Relaxed structures from a DFT study of interstitial H in amorphous Ga-Zn oxide (Ga:Zn = 5:1)

They can include metastable forms and reference structures, such as a clean host or a free molecule. Learned potentials proposed many of the starting structures, and made any amorphous part.

A periodic cell (Ga60HO102Zn12, charge +1), relaxed in r2SCAN:
175
Lattice="12.8269 0 0 0 12.8269 0 0 0 12.8269" pbc="T T T"
O 5.414 6.014 0.016
O 5.078 8.518 0.118
O 8.136 5.113 0.172
O 2.372 8.695 0.23
Ga 1.527 4.071 0.312
Ga 5.062 12.753 0.256
Ga 6.362 4.498 0.415
Ga 8.418 9.2 0.545
O 10.251 8.812 0.613
O 6.72 2.722 0.696
Ga 3.788 9.758 0.768
O 12.801 10.317 0.813
Ga 1.223 11.727 0.822
O 11.271 1.021 0.96
O 12.517 4.836 0.995
O 12.698 7.621 1.151
Ga 5.908 7.323 1.277
Ga 10.976 10.423 1.293
O 3.771 0.703 1.376
Ga 0.21 1.78 1.431
O 2.203 5.546 1.356
Ga 3.561 2.483 1.495
O 6.381 12.495 1.51
Ga 1.133 8.991 1.579
O 2.382 10.709 1.806
O 9.172 10.747 1.812
Ga 8.688 4.795 1.907
O 7.354 8.348 1.875
Zn 7.146 1.377 2.023
O 1.797 2.914 1.993
Ga 0.621 6.239 2.082
O 0.885 0.163 2.195
O 4.539 3.844 2.357
Ga 11.352 4.364 2.378
O 6.926 5.037 2.391
O 10.091 5.896 2.377
Ga 10.407 1.593 2.483
O 9.642 3.343 2.532
Ga 3.563 5.476 2.544
O 4.761 6.831 2.626
O 4.59 9.773 2.581
O 12.073 2.682 2.819
O 8.79 0.756 3.025
O 1.583 7.765 3.018
H 3.862 10.284 2.999
Zn 5.75 11.497 2.986
O 11.689 10.636 3.118
Ga 8.825 11.748 3.29
Zn 2.742 0.071 3.481
O 12.425 5.543 3.545
Ga 12.619 12.158 3.537
Ga 5.983 3.975 3.596
Ga 7.762 8.921 3.607
O 6.861 2.387 3.679
O 11.309 0.556 3.846
Ga 10.639 6.826 3.887
Zn 4.749 8.277 3.886
O 7.318 10.752 3.876
Zn 1.832 3.397 3.968
O 9.468 8.377 3.982
O 2.872 5.114 4.245
O 4.279 11.88 4.154
O 2.983 1.859 4.339
O 11.911 8.128 4.262
Ga 10.803 9.663 4.51
Ga 0.832 7.724 4.702
O 6.504 8.166 4.691
O 1.163 12.165 4.736
Ga 8.334 1.936 4.764
O 9.666 11.155 4.82
Ga 11.894 2.008 4.903
O 0.314 3.348 5.154
O 5.538 4.786 5.246
O 10.117 2.558 5.319
O 3.668 7.681 5.316
O 10.541 5.653 5.371
Ga 12.375 5.004 5.612
Ga 3.936 5.846 5.564
O 8.219 0.357 5.755
O 1.392 9.15 5.795
Ga 4.811 11.843 5.892
O 0.718 6.404 6.013
Ga 3.481 1.767 6.069
Ga 8.201 11.196 6.059
O 7.553 2.923 6.21
O 4.98 0.783 6.412
O 12.068 0.81 6.387
Ga 7.024 7.976 6.436
O 11.267 9.772 6.361
Ga 3.125 8.986 6.53
Ga 0.831 12.732 6.456
O 7.69 6.238 6.593
O 8.39 9.213 6.575
O 6.43 11.221 6.63
Ga 6.882 4.538 6.664
Zn 10.278 0.159 6.775
Zn 6.814 1.2 6.932
O 3.984 10.528 6.877
Ga 9.551 5.951 6.951
Ga 0.139 9.75 6.999
O 2.251 0.807 7.113
Ga 10.144 3.087 7.108
O 3.202 3.086 7.35
O 11.777 4.07 7.263
O 4.1 5.906 7.404
Ga 9.99 8.92 7.46
O 5.685 8.451 7.622
O 9.294 11.551 7.559
O 0.808 11.321 7.65
O 9.107 4.395 7.845
Zn 1.117 7.11 7.84
O 10.392 7.223 7.819
O 9.931 1.59 8.132
O 2.84 8.13 8.133
Ga 5.742 10.33 8.139
O 6.047 4.211 8.328
Ga 4.167 4.292 8.256
O 0.056 8.668 8.454
Ga 4.479 7.444 8.649
Ga 2.357 1.778 8.726
O 7.01 0.871 8.78
Ga 12.659 4.132 8.885
O 1.035 5.53 8.866
Ga 8.85 10.922 9.203
O 10.074 9.504 9.269
O 7.246 10.095 9.263
O 4.813 11.502 9.312
Ga 8.7 1.106 9.389
O 0.949 2.775 9.523
Ga 1.188 11.471 9.486
Zn 5.393 0.469 9.705
O 1.525 0.398 9.784
O 3.945 1.803 9.762
Zn 9.48 4.124 9.819
Ga 11.81 9.264 9.818
O 3.504 4.435 9.977
Ga 6.505 5.011 9.959
O 5.404 6.491 9.982
O 12.291 11.055 10.073
O 11.355 4.231 10.151
O 8.214 5.542 10.227
O 9.047 12.338 10.346
Ga 2.041 5.514 10.389
O 4.896 8.912 10.36
O 2.225 10.266 10.383
O 8.605 2.488 10.629
Ga 4.019 10.534 10.627
Ga 0.514 1.522 10.95
O 2.858 7.077 10.867
Zn 6.856 9.225 10.935
O 11.487 1.033 10.968
Ga 4.219 3.076 11.058
O 6.006 3.717 11.25
O 12.499 8.368 11.227
Zn 1.624 8.578 11.272
Ga 4.593 7.313 11.535
Ga 11.848 12.097 11.516
O 5.815 0.85 11.647
O 0.845 4.987 11.642
Ga 8.768 6.343 11.786
Ga 7.255 2.051 11.876
Ga 11.726 4.699 11.956
O 10.621 6.295 11.962
O 7.902 7.93 12.007
Ga 8.78 11.979 12.211
O 0.698 12.577 12.158
Ga 10.366 1.815 12.285
O 7.694 10.529 12.274
O 4.254 11.183 12.4
O 10.534 11.402 12.516
O 0.636 2.45 12.557
O 3.35 3.321 12.643
Ga 11.496 7.746 12.637
O 8.684 0.931 12.714
O 10.495 3.545 12.675

A periodic cell (Ga60HO102Zn12, charge +1), relaxed in HSE06:
175
Lattice="12.8269 0 0 0 12.8269 0 0 0 12.8269" pbc="T T T"
O 5.438 6.02 0.001
O 5.06 8.506 0.12
O 8.154 5.132 0.172
O 2.365 8.713 0.226
Ga 5.071 12.753 0.242
Ga 1.512 4.07 0.32
Ga 6.391 4.503 0.377
Ga 8.427 9.203 0.539
O 10.261 8.82 0.596
O 6.747 2.73 0.679
Ga 3.787 9.76 0.76
O 12.802 10.323 0.846
Ga 1.227 11.727 0.855
O 11.288 1.024 0.993
O 12.504 4.83 0.995
O 12.707 7.619 1.133
O 3.778 0.723 1.317
Ga 5.904 7.321 1.268
Ga 10.975 10.419 1.3
O 2.188 5.535 1.374
Ga 0.223 1.782 1.46
Ga 3.555 2.486 1.477
O 6.366 12.511 1.521
Ga 1.136 8.989 1.577
O 2.386 10.699 1.814
O 9.175 10.72 1.823
Ga 8.69 4.798 1.905
O 7.353 8.345 1.859
Zn 7.143 1.387 2.026
O 1.801 2.908 2.003
Ga 0.61 6.244 2.081
O 0.884 0.159 2.226
O 4.527 3.83 2.371
Ga 11.357 4.37 2.391
O 6.927 5.027 2.372
O 10.084 5.89 2.399
Ga 10.41 1.6 2.502
O 9.658 3.349 2.508
Ga 3.562 5.463 2.541
O 4.761 6.817 2.614
O 4.582 9.769 2.574
O 12.076 2.689 2.833
O 8.795 0.752 3.018
O 1.562 7.77 3.019
H 3.847 10.273 2.977
Zn 5.731 11.49 2.979
O 11.67 10.652 3.128
Ga 8.811 11.746 3.279
O 12.421 5.554 3.541
Zn 2.706 0.054 3.561
Ga 5.987 3.981 3.581
Ga 7.764 8.925 3.588
Ga 12.6 12.164 3.555
O 6.881 2.406 3.676
O 11.309 0.574 3.864
Ga 10.632 6.829 3.895
Zn 4.763 8.268 3.872
O 7.308 10.749 3.852
Zn 1.839 3.398 3.983
O 9.461 8.377 3.982
O 2.883 5.113 4.247
O 4.267 11.868 4.161
O 11.899 8.134 4.255
O 2.953 1.844 4.382
Ga 10.788 9.665 4.505
Ga 0.813 7.732 4.699
O 6.518 8.167 4.679
Ga 8.328 1.944 4.778
O 9.645 11.15 4.808
O 1.127 12.158 4.77
Ga 11.887 2.026 4.915
O 0.302 3.365 5.151
O 5.55 4.797 5.228
O 10.106 2.57 5.326
O 3.689 7.684 5.313
O 10.547 5.664 5.382
Ga 3.952 5.852 5.549
Ga 12.372 5.013 5.621
O 8.216 0.36 5.749
O 1.393 9.142 5.801
Ga 4.809 11.824 5.892
O 0.707 6.414 6.008
Ga 3.468 1.75 6.101
Ga 8.201 11.193 6.055
O 7.53 2.924 6.212
O 11.27 9.77 6.348
O 4.964 0.761 6.408
O 12.057 0.83 6.395
Ga 7.034 7.977 6.422
Ga 3.126 8.974 6.527
Ga 0.807 12.747 6.484
O 7.689 6.235 6.586
O 8.394 9.213 6.571
O 6.43 11.206 6.615
Ga 6.874 4.542 6.657
Zn 10.256 0.18 6.77
Zn 6.795 1.196 6.921
O 3.991 10.51 6.876
Ga 9.545 5.952 6.954
Ga 0.138 9.757 6.992
O 2.229 0.811 7.145
Ga 10.155 3.094 7.117
O 11.787 4.063 7.268
O 3.218 3.065 7.38
O 4.105 5.898 7.385
Ga 9.995 8.926 7.451
O 9.298 11.549 7.542
O 5.703 8.447 7.619
O 0.787 11.326 7.662
O 9.113 4.397 7.839
Zn 1.113 7.105 7.84
O 10.37 7.23 7.819
O 9.917 1.599 8.132
O 2.854 8.109 8.123
Ga 5.755 10.327 8.135
O 6.041 4.225 8.324
Ga 4.164 4.3 8.256
O 0.053 8.669 8.439
Ga 4.496 7.432 8.623
O 7.002 0.831 8.757
Ga 2.358 1.778 8.757
Ga 12.661 4.129 8.893
O 1.03 5.531 8.878
O 10.091 9.522 9.249
Ga 8.858 10.926 9.184
O 7.261 10.095 9.251
O 4.827 11.489 9.311
Ga 8.677 1.107 9.374
O 0.94 2.766 9.535
Ga 1.195 11.473 9.492
Zn 5.393 0.467 9.713
O 1.528 0.394 9.808
O 3.938 1.801 9.802
Zn 9.47 4.118 9.825
Ga 11.818 9.265 9.807
O 3.488 4.439 9.967
Ga 6.501 5.014 9.957
O 5.388 6.485 9.969
O 11.35 4.251 10.14
O 12.311 11.044 10.093
O 8.206 5.543 10.232
O 9.053 12.339 10.323
Ga 2.033 5.519 10.399
O 4.913 8.91 10.368
O 2.242 10.265 10.366
O 8.538 2.499 10.58
Ga 4.032 10.526 10.624
O 2.853 7.07 10.89
Zn 6.874 9.232 10.926
O 11.509 1.014 10.992
Ga 0.522 1.517 10.97
Ga 4.207 3.104 11.063
O 12.498 8.371 11.216
O 5.986 3.739 11.254
Zn 1.628 8.586 11.269
Ga 4.592 7.315 11.525
Ga 11.878 12.081 11.537
O 5.859 0.825 11.643
O 0.838 4.973 11.644
Ga 8.776 6.353 11.776
Ga 7.276 2.034 11.877
Ga 11.719 4.7 11.948
O 10.626 6.299 11.96
O 7.925 7.942 11.994
Ga 8.801 11.979 12.179
O 0.717 12.564 12.184
Ga 10.41 1.791 12.315
O 7.717 10.536 12.27
O 4.269 11.175 12.395
O 10.547 11.419 12.533
O 0.642 2.437 12.579
O 3.335 3.345 12.643
O 10.489 3.531 12.627
Ga 11.503 7.75 12.627
O 8.718 0.929 12.68

A periodic cell (Ga60HO102Zn12, charge +1), relaxed in r2SCAN:
175
Lattice="12.8269 0 0 0 12.8269 0 0 0 12.8269" pbc="T T T"
O 5.364 6.052 0.114
Ga 8.736 11.94 0.087
Ga 5.261 12.647 0.064
O 8.115 5.155 0.185
H 2.927 0.704 0.336
Ga 1.445 4.171 0.327
O 2.47 8.659 0.293
Ga 8.442 9.03 0.409
Ga 6.355 4.562 0.527
O 6.652 2.727 0.673
O 10.271 8.911 0.694
O 3.807 0.855 0.832
Ga 3.868 9.778 0.796
O 0.067 10.428 0.759
Ga 1.291 11.796 0.93
O 11.33 0.954 1.029
O 12.482 4.929 1.033
O 12.726 7.726 1.194
Ga 11.069 10.563 1.211
Ga 5.785 7.548 1.321
Ga 0.332 1.683 1.381
Ga 3.596 2.62 1.381
O 2.169 5.559 1.421
O 6.342 12.533 1.525
Ga 1.217 9.061 1.611
O 7.475 8.237 1.81
O 2.462 10.705 1.837
O 9.324 11.23 1.763
Ga 8.751 4.816 1.888
O 1.851 2.854 1.963
Zn 7.088 1.433 2.059
Ga 0.605 6.317 2.131
O 4.569 3.869 2.327
O 4.973 9.524 2.283
O 0.914 0.11 2.43
Ga 11.415 4.358 2.447
O 6.989 4.97 2.424
O 10.128 5.918 2.396
Ga 10.471 1.615 2.525
O 9.716 3.372 2.54
Ga 3.565 5.511 2.562
O 4.779 6.829 2.687
O 12.151 2.649 2.821
Zn 5.659 11.274 2.868
O 8.782 0.879 3.053
O 1.599 7.8 3.059
O 11.703 10.601 3.089
Ga 8.824 11.878 3.395
Ga 5.995 3.99 3.629
O 12.458 5.545 3.589
Ga 7.736 8.901 3.551
Ga 12.553 12.124 3.644
O 6.788 2.367 3.731
Zn 4.628 8.441 3.826
O 7.356 10.754 3.773
Zn 2.596 12.691 3.789
O 11.263 0.551 3.922
Ga 10.618 6.829 3.92
Zn 1.855 3.34 3.968
O 9.451 8.387 3.974
O 4.295 11.831 4.12
O 2.91 5.071 4.256
O 11.906 8.114 4.276
O 2.88 1.739 4.44
Ga 10.805 9.645 4.491
Ga 0.83 7.745 4.734
O 6.456 8.218 4.651
Ga 8.341 1.965 4.754
O 9.684 11.143 4.832
Ga 11.913 2.029 4.922
O 1.039 12.02 4.921
O 0.338 3.361 5.169
O 10.127 2.6 5.308
O 5.556 4.804 5.257
O 3.664 7.72 5.28
O 10.559 5.663 5.406
Ga 3.966 5.893 5.537
Ga 12.404 5.016 5.643
O 8.246 0.336 5.703
O 1.378 9.162 5.829
Ga 4.841 11.81 5.846
O 0.737 6.418 6.035
Ga 8.205 11.127 6.061
Ga 3.439 1.723 6.157
O 7.548 2.905 6.217
O 4.956 0.741 6.426
O 12.032 0.855 6.434
Ga 6.998 7.975 6.38
O 11.269 9.754 6.355
Ga 3.121 8.989 6.527
O 7.694 6.244 6.566
O 8.384 9.19 6.581
O 6.44 11.197 6.615
Ga 0.76 12.748 6.588
Zn 10.203 0.178 6.711
Ga 6.904 4.536 6.671
Zn 6.803 1.164 6.873
O 3.985 10.53 6.86
Ga 9.546 5.97 6.97
Ga 0.127 9.751 7.032
Ga 10.179 3.11 7.099
O 2.211 0.783 7.239
O 11.812 4.06 7.293
O 3.21 3.045 7.425
O 4.108 5.955 7.377
Ga 9.992 8.928 7.468
O 9.297 11.51 7.529
O 5.701 8.465 7.6
O 0.747 11.317 7.747
O 9.108 4.396 7.829
Zn 1.125 7.11 7.863
O 10.378 7.233 7.858
O 9.933 1.606 8.099
O 2.829 8.143 8.13
Ga 5.7 10.338 8.142
Ga 4.153 4.346 8.212
O 6.035 4.208 8.313
O 0.037 8.655 8.483
O 7.04 0.72 8.698
Ga 4.491 7.524 8.686
Ga 2.346 1.747 8.846
Ga 12.684 4.09 8.931
O 1.042 5.504 8.854
Ga 8.79 10.921 9.174
Ga 8.68 1.126 9.326
O 10.055 9.524 9.279
O 4.727 11.53 9.274
O 7.168 10.192 9.356
O 0.978 2.761 9.646
Ga 1.125 11.455 9.569
Zn 5.407 0.468 9.654
Zn 9.503 4.084 9.81
Ga 11.782 9.213 9.848
O 1.493 0.353 9.939
O 3.931 1.76 9.878
O 3.494 4.476 9.934
Ga 6.511 4.986 9.947
O 5.428 6.484 9.98
O 12.232 11.033 10.119
O 11.361 4.242 10.17
O 8.227 5.493 10.198
O 4.827 8.915 10.186
O 9.312 12.378 10.18
Ga 2.022 5.529 10.388
O 2.148 10.263 10.487
O 8.536 2.492 10.551
Ga 3.956 10.511 10.566
O 2.861 7.078 10.878
Ga 11.038 12.157 10.872
Ga 4.201 3.16 11.032
Zn 6.725 9.264 11.009
O 11.561 1.066 11.053
Ga 0.59 1.494 11.155
O 5.982 3.727 11.246
O 12.48 8.369 11.28
Zn 1.614 8.543 11.378
O 6.053 0.732 11.531
Ga 4.6 7.216 11.527
O 0.81 5.144 11.672
Ga 8.789 6.296 11.737
O 8.005 7.938 11.812
Ga 7.298 2.082 11.876
Ga 11.72 4.662 11.991
O 10.622 6.303 12.025
O 4.302 11.155 12.335
Ga 10.451 1.803 12.409
O 7.673 10.523 12.431
O 10.486 11.417 12.417
O 0.338 2.721 12.568
O 3.249 3.442 12.572
O 10.386 3.561 12.648
O 1.376 0.45 12.724
O 8.731 0.955 12.738
Ga 11.485 7.758 12.709
O 5.198 8.561 12.695

A periodic cell (Ga60HO102Zn12, charge +1), relaxed in HSE06:
175
Lattice="12.8269 0 0 0 12.8269 0 0 0 12.8269" pbc="T T T"
O 5.379 6.05 0.097
Ga 8.765 11.927 0.078
Ga 5.244 12.65 0.068
O 8.134 5.173 0.182
H 2.91 0.705 0.329
Ga 1.429 4.168 0.333
O 2.466 8.669 0.29
Ga 8.443 9.023 0.406
Ga 6.382 4.557 0.465
O 6.69 2.73 0.659
O 10.271 8.914 0.689
O 3.793 0.87 0.808
Ga 3.869 9.774 0.798
O 0.066 10.427 0.787
Ga 1.288 11.793 0.946
O 11.33 0.963 1.046
O 12.469 4.928 1.028
O 12.731 7.725 1.179
Ga 11.07 10.558 1.219
Ga 5.788 7.528 1.307
Ga 0.328 1.686 1.403
Ga 3.577 2.623 1.377
O 2.152 5.544 1.438
O 6.305 12.554 1.538
Ga 1.221 9.059 1.609
O 7.467 8.238 1.802
O 2.459 10.698 1.833
O 9.338 11.244 1.76
Ga 8.74 4.821 1.89
O 1.844 2.848 1.976
Zn 7.077 1.438 2.069
Ga 0.592 6.32 2.128
O 4.548 3.852 2.344
O 4.965 9.53 2.283
O 0.905 0.108 2.437
Ga 11.408 4.363 2.444
O 6.976 4.963 2.394
O 10.112 5.912 2.416
Ga 10.463 1.621 2.534
O 9.718 3.375 2.512
Ga 3.56 5.499 2.561
O 4.769 6.821 2.665
O 12.139 2.656 2.827
Zn 5.646 11.275 2.874
O 8.779 0.879 3.061
O 1.576 7.803 3.058
O 11.688 10.614 3.102
Ga 8.819 11.878 3.388
Ga 7.737 8.901 3.541
Ga 5.992 3.999 3.61
O 12.442 5.558 3.58
O 6.801 2.388 3.731
O 7.358 10.749 3.746
Ga 12.544 12.131 3.652
Zn 4.65 8.423 3.816
Zn 2.59 12.694 3.817
O 11.264 0.563 3.926
Ga 10.616 6.829 3.925
Zn 1.865 3.341 3.987
O 9.448 8.389 3.969
O 4.291 11.834 4.138
O 2.918 5.074 4.26
O 11.895 8.119 4.277
O 2.87 1.736 4.475
Ga 10.794 9.648 4.49
O 6.473 8.211 4.65
Ga 0.814 7.751 4.732
Ga 8.332 1.969 4.767
O 9.667 11.141 4.828
Ga 11.903 2.041 4.923
O 1.023 12.03 4.933
O 0.32 3.374 5.157
O 5.564 4.817 5.238
O 10.117 2.605 5.313
O 3.68 7.722 5.28
O 10.562 5.671 5.415
Ga 3.974 5.898 5.531
Ga 12.398 5.021 5.647
O 8.241 0.342 5.706
O 1.38 9.155 5.835
Ga 4.84 11.802 5.856
O 0.725 6.424 6.027
Ga 8.209 11.128 6.066
Ga 3.436 1.711 6.183
O 7.53 2.909 6.221
O 11.27 9.753 6.349
O 4.949 0.728 6.436
O 12.027 0.867 6.43
Ga 7.011 7.973 6.378
Ga 3.124 8.98 6.525
O 7.693 6.237 6.568
O 8.391 9.19 6.581
O 6.444 11.185 6.606
Ga 0.75 12.761 6.596
Zn 10.193 0.193 6.708
Ga 6.886 4.539 6.662
Zn 6.795 1.166 6.88
O 3.998 10.513 6.863
Ga 9.54 5.963 6.974
Ga 0.128 9.76 7.025
Ga 10.193 3.111 7.104
O 2.196 0.79 7.259
O 11.826 4.05 7.295
O 3.223 3.033 7.446
O 4.112 5.946 7.366
Ga 9.999 8.926 7.461
O 9.3 11.514 7.524
O 5.72 8.462 7.604
O 0.736 11.325 7.747
O 9.123 4.391 7.829
Zn 1.123 7.104 7.859
O 10.359 7.233 7.859
O 9.929 1.611 8.101
O 2.842 8.125 8.12
Ga 5.715 10.335 8.14
Ga 4.148 4.351 8.217
O 6.029 4.221 8.311
O 0.034 8.656 8.466
O 7.042 0.713 8.701
Ga 4.504 7.524 8.677
Ga 2.349 1.751 8.866
Ga 12.688 4.087 8.937
O 1.038 5.506 8.866
Ga 8.804 10.919 9.164
Ga 8.679 1.118 9.322
O 10.071 9.531 9.264
O 7.186 10.192 9.347
O 4.748 11.519 9.279
Ga 1.131 11.461 9.565
Zn 5.41 0.467 9.666
O 0.97 2.751 9.653
Zn 9.497 4.074 9.816
Ga 11.793 9.218 9.836
O 3.932 1.768 9.898
O 3.484 4.478 9.934
Ga 6.506 4.99 9.945
O 1.503 0.351 9.953
O 5.416 6.482 9.973
O 12.241 11.034 10.113
O 11.359 4.259 10.161
O 8.221 5.487 10.202
O 4.838 8.91 10.191
O 9.33 12.373 10.167
Ga 2.018 5.532 10.396
O 8.509 2.484 10.536
O 2.163 10.265 10.464
Ga 3.967 10.506 10.566
O 2.856 7.073 10.894
Ga 11.048 12.151 10.87
Ga 4.195 3.176 11.04
Zn 6.744 9.263 10.995
O 11.577 1.052 11.067
Ga 0.601 1.482 11.173
O 5.967 3.758 11.26
O 12.479 8.382 11.272
Zn 1.619 8.555 11.374
O 6.058 0.723 11.543
Ga 4.598 7.218 11.522
O 0.806 5.125 11.671
Ga 8.799 6.302 11.724
O 8.018 7.941 11.804
Ga 7.326 2.041 11.887
Ga 11.714 4.674 11.98
O 10.628 6.316 12.017
O 4.309 11.146 12.335
Ga 10.478 1.796 12.417
O 7.692 10.521 12.434
O 10.507 11.411 12.416
O 0.35 2.702 12.587
O 3.239 3.452 12.577
O 10.391 3.553 12.608
O 1.386 0.432 12.731
O 8.758 0.937 12.716
Ga 11.489 7.77 12.7
O 5.186 8.55 12.7

A periodic cell (Ga60HO102Zn12, charge +1), relaxed in r2SCAN:
175
Lattice="12.8269 0 0 0 12.8269 0 0 0 12.8269" pbc="T T T"
O 5.403 6.047 0.051
O 8.124 5.121 0.187
Ga 5.034 12.776 0.242
Ga 1.513 4.081 0.293
O 2.416 8.724 0.277
Ga 6.344 4.55 0.528
Ga 8.445 9.191 0.547
O 6.678 2.749 0.697
O 10.273 8.822 0.662
Ga 3.828 9.795 0.848
O 12.814 10.321 0.843
Ga 1.238 11.718 0.794
O 11.253 1.024 0.956
O 12.512 4.841 0.982
O 12.73 7.626 1.134
O 2.204 5.552 1.341
Ga 5.842 7.458 1.279
Ga 10.983 10.447 1.313
O 3.749 0.739 1.395
Ga 0.194 1.79 1.397
Ga 3.571 2.535 1.46
O 6.355 12.539 1.492
Ga 1.153 9 1.604
O 2.411 10.775 1.836
O 9.187 10.804 1.816
Ga 8.71 4.812 1.911
O 7.408 8.304 1.859
Zn 7.156 1.395 2.012
O 1.801 2.927 1.967
Ga 0.624 6.239 2.075
O 0.875 0.177 2.156
O 4.567 3.877 2.317
Ga 11.37 4.371 2.388
O 6.955 5.028 2.429
O 10.111 5.918 2.373
O 4.819 9.65 2.425
Ga 10.434 1.607 2.505
O 9.667 3.363 2.533
Ga 3.567 5.497 2.528
O 4.766 6.838 2.633
O 12.092 2.685 2.794
Zn 5.801 11.256 2.752
O 8.811 0.776 3.031
O 1.572 7.763 3.032
O 11.693 10.635 3.143
Zn 2.722 0.199 3.259
Ga 8.806 11.763 3.319
O 12.455 5.526 3.548
Ga 12.652 12.148 3.525
Ga 5.989 3.972 3.607
Ga 7.723 8.905 3.602
O 6.847 2.381 3.676
Zn 4.673 8.368 3.832
O 11.357 0.555 3.86
Zn 1.8 3.414 3.938
Ga 10.591 6.843 3.899
O 7.308 10.739 3.853
H 3.765 10.984 3.907
O 9.432 8.386 4.024
O 4.247 11.81 4.091
O 2.887 5.104 4.229
O 2.974 1.869 4.289
O 11.873 8.126 4.279
Ga 10.776 9.679 4.529
Ga 0.791 7.695 4.699
O 6.458 8.18 4.692
O 1.238 12.155 4.679
Ga 8.31 1.878 4.754
O 9.651 11.174 4.847
Ga 11.895 1.96 4.97
O 0.303 3.318 5.156
O 10.105 2.477 5.331
O 5.543 4.772 5.253
O 3.664 7.688 5.281
O 10.514 5.63 5.35
Ga 3.956 5.863 5.537
O 7.958 0.298 5.64
Ga 12.349 4.979 5.603
O 1.353 9.123 5.784
Ga 4.849 11.821 5.918
Ga 3.469 1.776 6.021
O 0.688 6.38 6.012
Ga 8.203 11.268 6.092
O 7.59 2.919 6.215
O 4.983 0.779 6.255
O 12.175 0.756 6.436
Ga 7.013 8.005 6.42
O 11.244 9.799 6.386
Ga 0.942 12.657 6.414
Ga 3.099 8.966 6.503
O 7.685 6.259 6.585
O 8.376 9.248 6.628
Ga 6.9 4.541 6.663
O 6.416 11.167 6.68
O 3.875 10.557 6.761
Zn 6.769 1.221 6.921
Ga 9.54 5.944 6.94
Ga 0.124 9.72 7.006
Zn 10.572 0.043 7.108
O 2.308 0.781 7.101
Ga 10.057 3.064 7.09
O 11.723 4.038 7.24
O 3.215 3.08 7.317
O 4.093 5.931 7.382
Ga 9.981 8.893 7.466
O 5.666 8.475 7.612
O 0.818 11.289 7.644
O 9.265 11.638 7.62
O 9.07 4.399 7.844
Zn 1.107 7.098 7.827
O 10.415 7.202 7.797
O 2.816 8.134 8.115
O 9.922 1.584 8.164
Ga 4.158 4.314 8.22
Ga 5.782 10.3 8.217
O 6.039 4.217 8.309
O 0.039 8.645 8.462
Ga 2.347 1.78 8.701
Ga 4.465 7.481 8.658
O 6.965 0.86 8.76
O 1.012 5.516 8.844
Ga 12.625 4.125 8.852
Ga 8.853 10.904 9.25
O 10.079 9.499 9.263
O 7.251 10.087 9.348
O 4.776 11.489 9.291
Ga 8.649 1.088 9.392
O 0.925 2.772 9.484
Ga 1.176 11.467 9.487
Zn 5.36 0.457 9.712
O 3.92 1.794 9.746
O 1.499 0.4 9.754
Zn 9.464 4.114 9.825
Ga 11.814 9.264 9.828
O 3.483 4.431 9.939
Ga 6.499 5.005 9.951
O 5.388 6.481 9.972
O 12.26 11.073 10.039
O 11.338 4.244 10.132
O 8.206 5.539 10.23
O 4.853 8.91 10.268
Ga 2.022 5.508 10.364
O 2.192 10.265 10.408
O 9.02 12.339 10.375
O 8.562 2.488 10.608
Ga 3.989 10.524 10.631
Ga 0.494 1.529 10.92
O 2.835 7.066 10.882
O 11.468 1.037 10.963
Ga 4.214 3.081 11.026
Zn 6.787 9.226 11.025
O 5.99 3.709 11.217
O 12.498 8.397 11.252
Zn 1.628 8.575 11.334
Ga 4.581 7.277 11.52
Ga 11.831 12.102 11.506
O 5.771 0.887 11.64
O 0.828 4.989 11.623
Ga 8.759 6.339 11.79
Ga 7.208 2.109 11.867
Ga 11.714 4.708 11.939
O 10.619 6.306 11.964
O 7.958 7.956 11.983
O 0.69 12.566 12.135
Ga 10.342 1.817 12.288
O 7.681 10.539 12.326
Ga 8.765 11.992 12.258
O 4.241 11.202 12.394
O 0.63 2.452 12.529
O 10.53 11.395 12.511
O 3.334 3.335 12.607
O 10.473 3.554 12.64
O 8.653 0.957 12.717
Ga 11.493 7.751 12.655
O 5.119 8.562 12.803
